Relaxed structures: P-3m1 Ag2BaS2(10-11) on P-3m1 Mg3Sb2(01-11)

1 cell of Ag2BaS2(10-11) on 1 of Mg3Sb2(01-11), with [1-210] along [2-1-10]; the film is strained by +4.7% and +1.0% in the plane and −2.4% along its normal. The learned potential PET-MAD placed the film on the substrate, for up to three pairs of terminations. DFT then relaxed up to 6 Å on each side of the interface, with the rest of the substrate held and the rest of the film rigid, and the same atoms of each slab alone.

The interface (14 Ag, 7 Ba, 21 Mg, 14 S and 14 Sb atoms), relaxed in r2SCAN+rVV10:
70
Lattice="4.5591 0 0 2.2795 8.2143 0 0 0 60.48" pbc="T T F"
Sb 2.275 5.274 7.061
Mg 4.553 5.576 8.54
Mg 2.273 7.616 8.657
Mg 2.277 3.302 9.112
Sb 2.272 0.431 9.947
Sb 4.556 3.896 10.854
Mg 4.561 6.615 11.963
Mg 4.572 1.242 12.162
Mg 2.278 4.254 12.407
Sb 2.28 6.788 13.694
Sb 2.28 2.078 14.114
Mg 2.28 4.641 15.518
Mg 4.559 7.591 15.635
Mg 4.559 2.327 15.751
Sb 4.559 4.89 17.156
Sb 4.559 0.18 17.576
Mg 4.559 2.743 18.981
Mg 2.28 5.693 19.097
Mg 2.28 0.429 19.213
Sb 2.28 2.992 20.618
Sb 4.559 6.496 21.038
Mg 2.28 0.845 22.443
Mg 4.559 3.796 22.559
Mg 2.28 6.746 22.675
Sb 4.559 1.094 24.08
Sb 2.28 4.599 24.5
Mg 2.323 7.125 25.748
Mg 2.157 1.956 26.092
Mg 4.569 4.725 26.24
Sb 4.612 7.49 27.275
Sb 4.728 2.918 28.467
Mg 0.053 0.086 28.869
Mg 4.606 5.694 29.474
Mg 2.422 3.528 30.341
Sb 2.307 6.391 30.879
Ag 4.204 5.055 32.56
S 2.81 2.852 32.695
Ba 0.535 0.654 33.375
S 5.112 6.849 34.017
Ag 1.989 4.702 34.366
Ag 2.612 2.276 36.403
S 0.327 1.041 36.603
Ba 4.863 7.004 36.884
S 2.569 4.774 37.008
Ag 4.868 3.52 37.725
Ag 0.314 0.591 39.3
S 4.874 7.481 39.958
Ba 2.592 5.283 40.143
S 4.869 3.09 40.328
Ag 2.589 1.754 40.986
Ag 4.873 7.039 42.561
S 2.595 5.715 43.219
Ba 4.872 3.517 43.404
S 2.589 1.324 43.589
Ag 2.589 8.202 44.247
Ag 2.594 5.273 45.821
S 4.874 3.949 46.48
Ba 2.592 1.751 46.664
S 2.589 7.772 46.85
Ag 4.868 6.436 47.508
Ag 4.873 3.507 49.082
S 2.596 2.17 49.702
Ba 2.592 8.155 49.94
S 4.87 5.973 50.169
Ag 2.585 4.611 50.853
Ag 2.592 1.576 52.221
S 0.318 0.351 53.019
Ag 4.872 2.953 53.244
Ba 4.875 6.369 53.263
S 2.595 4.206 53.429

The slab of P-3m1 Mg3Sb2(01-11) alone (21 Mg and 14 Sb atoms), relaxed in r2SCAN+rVV10:
35
Lattice="4.5591 0 0 2.2795 8.2143 0 0 0 38.4" pbc="T T F"
Sb 2.275 5.274 7.163
Mg 4.553 5.576 8.641
Mg 2.273 7.616 8.758
Mg 2.277 3.302 9.213
Sb 2.272 0.431 10.048
Sb 4.556 3.896 10.955
Mg 4.561 6.615 12.065
Mg 4.572 1.242 12.263
Mg 2.278 4.254 12.509
Sb 2.28 6.788 13.795
Sb 2.28 2.078 14.215
Mg 2.28 4.641 15.62
Mg 4.559 7.591 15.736
Mg 4.559 2.327 15.852
Sb 4.559 4.89 17.257
Sb 4.559 0.18 17.677
Mg 4.559 2.743 19.082
Mg 2.28 5.693 19.198
Mg 2.28 0.429 19.315
Sb 2.28 2.992 20.72
Sb 4.559 6.496 21.139
Mg 2.28 0.845 22.544
Mg 4.559 3.796 22.661
Mg 2.28 6.746 22.777
Sb 4.559 1.094 24.182
Sb 2.28 4.599 24.602
Mg 2.28 7.135 25.895
Mg 2.282 1.91 26.158
Mg 4.56 4.748 26.336
Sb 4.56 7.46 27.458
Sb 4.551 2.735 28.358
Mg 2.275 8.071 29.186
Mg 2.274 3.797 29.642
Mg 4.554 5.826 29.817
Sb 2.274 6.118 31.264

The strained slab of P-3m1 Ag2BaS2(10-11) alone (14 Ag, 7 Ba and 14 S atoms), relaxed in r2SCAN+rVV10:
35
Lattice="4.5591 0 0 2.2795 8.2143 0 0 0 33.6" pbc="T T F"
S 2.62 2.929 6.813
Ba 0.342 0.756 6.958
Ag 4.899 4.169 6.975
S 4.902 6.764 7.185
Ag 2.62 5.558 7.955
Ag 2.622 2.504 9.384
S 0.342 1.144 10.041
Ba 4.901 7.171 10.27
S 2.62 4.943 10.481
Ag 4.899 3.598 11.116
Ag 0.345 0.669 12.691
S 4.905 7.559 13.349
Ba 2.623 5.361 13.534
S 4.9 3.168 13.719
Ag 2.62 1.832 14.377
Ag 4.904 7.117 15.951
S 2.625 5.793 16.61
Ba 4.903 3.595 16.794
S 2.62 1.402 16.98
Ag 0.34 0.066 17.638
Ag 2.624 5.351 19.212
S 4.905 4.027 19.87
Ba 2.623 1.829 20.055
S 2.62 7.85 20.241
Ag 4.899 6.514 20.898
Ag 4.904 3.585 22.473
S 2.627 2.248 23.092
Ba 0.343 0.019 23.331
S 4.901 6.051 23.56
Ag 2.616 4.689 24.243
Ag 2.623 1.654 25.612
S 0.349 0.429 26.409
Ag 4.903 3.031 26.635
Ba 4.906 6.447 26.654
S 2.626 4.284 26.82
